Relaxed structures from a DFT study of Al(C2H5)3Cl adsorbed on Al-terminated Al3Ta(110)

They can include metastable forms and reference structures, such as a clean host or a free molecule. Learned potentials proposed many of the starting structures, and made any amorphous part.

A slab (Al67C6ClH15Ta18), relaxed in rev-vdW-DF2 with the first 48 atoms held:
107
Lattice="10.8783 0 0 -2.7196 12.8247 0 0 0 27.5" pbc="T T F"
Al 1.36 2.138 6
Al 4.079 2.138 6
Al 6.799 2.138 6
Al 9.518 2.138 6
Al -1.36 6.412 6
Al 1.36 6.412 6
Al 4.079 6.412 6
Al 6.799 6.412 6
Al -1.36 10.687 6
Al 1.36 10.687 6
Al 4.079 10.687 6
Al 6.799 10.687 6
Al 0 0 7.36
Ta 2.72 0 7.36
Al 5.439 0 7.36
Ta 8.159 0 7.36
Ta 0 4.275 7.36
Al 2.72 4.275 7.36
Ta 5.439 4.275 7.36
Al 8.159 4.275 7.36
Al 0 8.55 7.36
Ta 2.72 8.55 7.36
Al 5.439 8.55 7.36
Ta 8.159 8.55 7.36
Al 1.36 2.138 8.72
Al 4.079 2.138 8.72
Al 6.799 2.138 8.72
Al 9.518 2.138 8.72
Al -1.36 6.412 8.72
Al 1.36 6.412 8.72
Al 4.079 6.412 8.72
Al 6.799 6.412 8.72
Al -1.36 10.687 8.72
Al 1.36 10.687 8.72
Al 4.079 10.687 8.72
Al 6.799 10.687 8.72
Ta 0 0 10.079
Al 2.72 0 10.079
Ta 5.439 0 10.079
Al 8.159 0 10.079
Al 0 4.275 10.079
Ta 2.72 4.275 10.079
Al 5.439 4.275 10.079
Ta 8.159 4.275 10.079
Ta 0 8.55 10.079
Al 2.72 8.55 10.079
Ta 5.439 8.55 10.079
Al 8.159 8.55 10.079
Al 1.359 2.141 11.414
Al 4.082 2.14 11.415
Al 6.798 2.135 11.416
Al 9.52 2.135 11.418
Al 1.359 6.41 11.415
Al 4.082 6.417 11.416
Al 6.796 6.415 11.415
Al 9.518 6.408 11.412
Al -1.36 10.685 11.397
Al 1.361 10.685 11.389
Al 4.079 10.691 11.437
Al 6.796 10.69 11.419
Ta 2.723 -0.001 12.782
Ta 0.001 4.273 12.791
Ta 5.439 4.279 12.796
Ta 2.713 8.566 12.78
Ta 8.161 8.557 12.779
Ta 5.442 12.81 12.775
Al 2.72 4.278 13.007
Al 8.159 4.271 13.011
Al -0.002 8.534 12.984
Al 5.435 8.601 13.038
Al 2.727 12.804 13
Al 8.159 12.814 13.006
Al -1.345 10.675 14.019
Al 1.342 10.671 14.006
Al 1.358 2.134 14.055
Al 4.084 2.133 14.054
Al 6.807 2.12 14.057
Al 9.513 2.122 14.057
Al -1.362 6.42 14.053
Al 1.364 6.424 14.055
Al 4.077 6.429 14.055
Al 6.799 6.426 14.052
Al 6.825 10.705 14.121
Al 4.07 10.717 14.194
H 6.6 9.801 16.069
H 6.74 11.649 16.136
H -1.753 10.463 16.402
Cl 3.636 10.891 16.512
C 6.923 10.688 16.662
H 4.499 7.918 16.945
C 8.341 10.55 17.192
H 6.23 7.715 17.273
H 7.585 0.87 17.371
H 9.316 0.802 17.742
C 5.236 7.758 17.753
H 8.45 9.648 17.815
H -2.258 11.42 17.805
Al 5.455 10.69 18.067
C 8.311 0.812 18.201
H 5.044 6.756 18.171
H 8.23 1.755 18.768
C 5.162 8.875 18.808
C 5.353 12.392 19.073
H 4.18 8.843 19.314
H 5.903 8.68 19.605
H 4.369 12.467 19.568
H 6.089 12.37 19.898

A slab (Al67C6ClH15Ta18), relaxed in rev-vdW-DF2 with the first 48 atoms held:
107
Lattice="10.8783 0 0 -2.7196 12.8247 0 0 0 27.5" pbc="T T F"
Al 1.36 2.138 6
Al 4.079 2.138 6
Al 6.799 2.138 6
Al 9.518 2.138 6
Al -1.36 6.412 6
Al 1.36 6.412 6
Al 4.079 6.412 6
Al 6.799 6.412 6
Al -1.36 10.687 6
Al 1.36 10.687 6
Al 4.079 10.687 6
Al 6.799 10.687 6
Al 0 0 7.36
Ta 2.72 0 7.36
Al 5.439 0 7.36
Ta 8.159 0 7.36
Ta 0 4.275 7.36
Al 2.72 4.275 7.36
Ta 5.439 4.275 7.36
Al 8.159 4.275 7.36
Al 0 8.55 7.36
Ta 2.72 8.55 7.36
Al 5.439 8.55 7.36
Ta 8.159 8.55 7.36
Al 1.36 2.138 8.72
Al 4.079 2.138 8.72
Al 6.799 2.138 8.72
Al 9.518 2.138 8.72
Al -1.36 6.412 8.72
Al 1.36 6.412 8.72
Al 4.079 6.412 8.72
Al 6.799 6.412 8.72
Al -1.36 10.687 8.72
Al 1.36 10.687 8.72
Al 4.079 10.687 8.72
Al 6.799 10.687 8.72
Ta 0 0 10.079
Al 2.72 0 10.079
Ta 5.439 0 10.079
Al 8.159 0 10.079
Al 0 4.275 10.079
Ta 2.72 4.275 10.079
Al 5.439 4.275 10.079
Ta 8.159 4.275 10.079
Ta 0 8.55 10.079
Al 2.72 8.55 10.079
Ta 5.439 8.55 10.079
Al 8.159 8.55 10.079
Al 1.359 2.141 11.414
Al 4.082 2.14 11.415
Al 6.798 2.135 11.416
Al 9.52 2.135 11.417
Al 1.359 6.41 11.415
Al 4.082 6.417 11.416
Al 6.796 6.415 11.415
Al 9.518 6.408 11.412
Al -1.36 10.685 11.397
Al 1.36 10.685 11.388
Al 4.079 10.691 11.436
Al 6.796 10.69 11.419
Ta 0 4.273 12.791
Ta 5.439 4.279 12.796
Ta 2.713 8.565 12.779
Ta 8.161 8.557 12.78
Ta 0.003 12.823 12.782
Ta 5.441 12.81 12.775
Al 2.719 4.278 13.007
Al 8.159 4.271 13.011
Al -0.003 8.534 12.984
Al 5.435 8.601 13.038
Al 2.727 12.804 13
Al 8.159 12.815 13.006
Al -1.345 10.675 14.019
Al 1.341 10.671 14.006
Al 1.358 2.134 14.055
Al 4.083 2.133 14.054
Al 6.807 2.12 14.057
Al 9.513 2.122 14.057
Al 1.364 6.424 14.055
Al 4.076 6.429 14.055
Al 6.798 6.426 14.053
Al 9.516 6.42 14.053
Al 6.825 10.707 14.121
Al 4.069 10.715 14.192
H 6.596 9.821 16.077
H 6.742 11.669 16.126
H -1.756 10.479 16.403
Cl 3.63 10.859 16.51
C 6.923 10.713 16.662
H 4.546 7.922 17.006
C 8.34 10.574 17.193
H 7.476 0.872 17.303
H 6.279 7.752 17.345
H 9.214 0.87 17.638
C 5.283 7.792 17.82
H 8.445 9.677 17.823
H -2.256 11.449 17.799
C 8.22 0.861 18.118
Al 5.454 10.732 18.067
H 5.102 6.796 18.26
H 8.12 1.815 18.661
C 5.188 8.931 18.85
C 5.319 12.458 19.027
H 4.205 8.894 19.354
H 4.342 12.515 19.54
H 5.929 8.765 19.654
H 6.071 12.481 19.838

A slab (Al67C6ClH15Ta18), relaxed in rev-vdW-DF2 with the first 48 atoms held:
107
Lattice="10.8783 0 0 -2.7196 12.8247 0 0 0 27.5" pbc="T T F"
Al 1.36 2.138 6
Al 4.079 2.138 6
Al 6.799 2.138 6
Al 9.518 2.138 6
Al -1.36 6.412 6
Al 1.36 6.412 6
Al 4.079 6.412 6
Al 6.799 6.412 6
Al -1.36 10.687 6
Al 1.36 10.687 6
Al 4.079 10.687 6
Al 6.799 10.687 6
Al 0 0 7.36
Ta 2.72 0 7.36
Al 5.439 0 7.36
Ta 8.159 0 7.36
Ta 0 4.275 7.36
Al 2.72 4.275 7.36
Ta 5.439 4.275 7.36
Al 8.159 4.275 7.36
Al 0 8.55 7.36
Ta 2.72 8.55 7.36
Al 5.439 8.55 7.36
Ta 8.159 8.55 7.36
Al 1.36 2.138 8.72
Al 4.079 2.138 8.72
Al 6.799 2.138 8.72
Al 9.518 2.138 8.72
Al -1.36 6.412 8.72
Al 1.36 6.412 8.72
Al 4.079 6.412 8.72
Al 6.799 6.412 8.72
Al -1.36 10.687 8.72
Al 1.36 10.687 8.72
Al 4.079 10.687 8.72
Al 6.799 10.687 8.72
Ta 0 0 10.079
Al 2.72 0 10.079
Ta 5.439 0 10.079
Al 8.159 0 10.079
Al 0 4.275 10.079
Ta 2.72 4.275 10.079
Al 5.439 4.275 10.079
Ta 8.159 4.275 10.079
Ta 0 8.55 10.079
Al 2.72 8.55 10.079
Ta 5.439 8.55 10.079
Al 8.159 8.55 10.079
Al 1.359 2.14 11.438
Al 4.078 2.135 11.392
Al 6.798 2.135 11.396
Al 9.521 2.14 11.417
Al -1.361 6.412 11.416
Al 1.361 6.41 11.414
Al 4.077 6.414 11.412
Al 6.8 6.416 11.416
Al -1.362 10.692 11.417
Al 1.36 10.684 11.414
Al 4.079 10.683 11.414
Al 6.802 10.691 11.415
Ta 2.725 0.015 12.782
Ta 8.155 0.009 12.784
Ta -0.003 4.262 12.77
Ta 5.437 4.272 12.784
Ta 2.721 8.545 12.791
Ta 8.158 8.554 12.795
Al 0.006 0.049 13.04
Al 2.711 4.252 13.002
Al 8.159 4.266 12.996
Al 0 8.548 13.015
Al 5.44 8.55 13.004
Al 2.72 12.808 12.984
Al 4.092 2.121 14.012
Al 6.78 2.124 14.02
Al 9.49 2.153 14.108
Al -1.352 6.395 14.057
Al 1.353 6.393 14.052
Al 4.077 6.408 14.051
Al 6.803 6.409 14.057
Al -1.355 10.704 14.056
Al 1.354 10.697 14.055
Al 4.079 10.691 14.053
Al 6.801 10.699 14.052
Al 1.361 2.17 14.203
H 9.295 3.238 15.929
H 9.746 1.482 16.265
H 7.195 1.75 16.538
Cl 1.722 2.248 16.526
C 9.308 2.417 16.683
H 2.03 5.293 16.736
H -0.51 5.437 16.877
C 7.922 2.177 17.266
H 7.479 3.112 17.642
C 1.511 5.682 17.631
H 1.526 6.784 17.569
C 0.092 5.106 17.748
Al -0.081 3.126 17.871
H 7.962 1.465 18.105
H 2.138 5.4 18.493
H -0.41 5.552 18.628
H 0.941 0.231 18.726
H 10.067 0.249 18.961
C 0.143 0.589 19.396
C 0.185 2.119 19.552
H 1.14 2.422 20.018
H 10.283 2.44 20.269
H 0.264 0.06 20.355

A slab (Al67C6ClH15Ta18), relaxed in rev-vdW-DF2 with the first 48 atoms held:
107
Lattice="10.8783 0 0 -2.7196 12.8247 0 0 0 27.5" pbc="T T F"
Al 1.36 2.138 6
Al 4.079 2.138 6
Al 6.799 2.138 6
Al 9.518 2.138 6
Al -1.36 6.412 6
Al 1.36 6.412 6
Al 4.079 6.412 6
Al 6.799 6.412 6
Al -1.36 10.687 6
Al 1.36 10.687 6
Al 4.079 10.687 6
Al 6.799 10.687 6
Al 0 0 7.36
Ta 2.72 0 7.36
Al 5.439 0 7.36
Ta 8.159 0 7.36
Ta 0 4.275 7.36
Al 2.72 4.275 7.36
Ta 5.439 4.275 7.36
Al 8.159 4.275 7.36
Al 0 8.55 7.36
Ta 2.72 8.55 7.36
Al 5.439 8.55 7.36
Ta 8.159 8.55 7.36
Al 1.36 2.138 8.72
Al 4.079 2.138 8.72
Al 6.799 2.138 8.72
Al 9.518 2.138 8.72
Al -1.36 6.412 8.72
Al 1.36 6.412 8.72
Al 4.079 6.412 8.72
Al 6.799 6.412 8.72
Al -1.36 10.687 8.72
Al 1.36 10.687 8.72
Al 4.079 10.687 8.72
Al 6.799 10.687 8.72
Ta 0 0 10.079
Al 2.72 0 10.079
Ta 5.439 0 10.079
Al 8.159 0 10.079
Al 0 4.275 10.079
Ta 2.72 4.275 10.079
Al 5.439 4.275 10.079
Ta 8.159 4.275 10.079
Ta 0 8.55 10.079
Al 2.72 8.55 10.079
Ta 5.439 8.55 10.079
Al 8.159 8.55 10.079
Al 1.361 2.139 11.416
Al 4.079 2.134 11.415
Al 6.801 2.136 11.414
Al 9.518 2.141 11.417
Al -1.36 6.409 11.437
Al 1.357 6.41 11.419
Al 4.079 6.414 11.401
Al 6.8 6.414 11.39
Al -1.358 10.683 11.418
Al 1.357 10.685 11.41
Al 4.08 10.692 11.413
Al 6.798 10.691 11.414
Ta 8.159 0.004 12.792
Ta 0.005 4.29 12.783
Ta 5.441 4.276 12.783
Ta 2.723 8.545 12.771
Ta 8.15 8.536 12.775
Ta 0.001 12.816 12.796
Al 5.44 -0.001 13.004
Al 2.722 4.281 13.013
Al 8.167 4.301 13.004
Al -0.006 8.501 13.029
Al 5.435 8.565 12.983
Al -2.719 12.823 13.013
Al 4.09 6.425 14.028
Al 6.778 6.433 14.008
Al 1.359 10.675 14.044
Al 1.355 2.147 14.056
Al 4.078 2.137 14.055
Al 6.804 2.144 14.053
Al 9.526 2.155 14.057
Al 1.383 6.398 14.112
Al -1.365 10.666 14.062
Al 4.079 10.68 14.051
Al 6.805 10.674 14.055
Al 9.502 6.392 14.202
H 1.305 7.542 15.882
H 1.181 5.77 16.37
H -0.919 9.358 16.44
Cl 9.099 6.196 16.527
H 3.649 6.628 16.54
C 1.441 6.797 16.704
H 1.504 9.928 17.019
C 2.849 6.879 17.274
H 0.434 11.285 17.421
C -0.551 9.298 17.488
H 3.079 7.892 17.64
C 0.658 10.231 17.664
Al -0.144 7.378 17.833
H 2.975 6.181 18.115
H -1.393 9.652 18.109
H 1.038 10.218 18.699
H -0.697 4.46 18.95
H 1.019 4.793 19.223
C 0.005 5.007 19.6
C -0.291 6.516 19.605
H -1.298 6.701 20.02
H 0.401 7.029 20.299
H -0.066 4.556 20.603
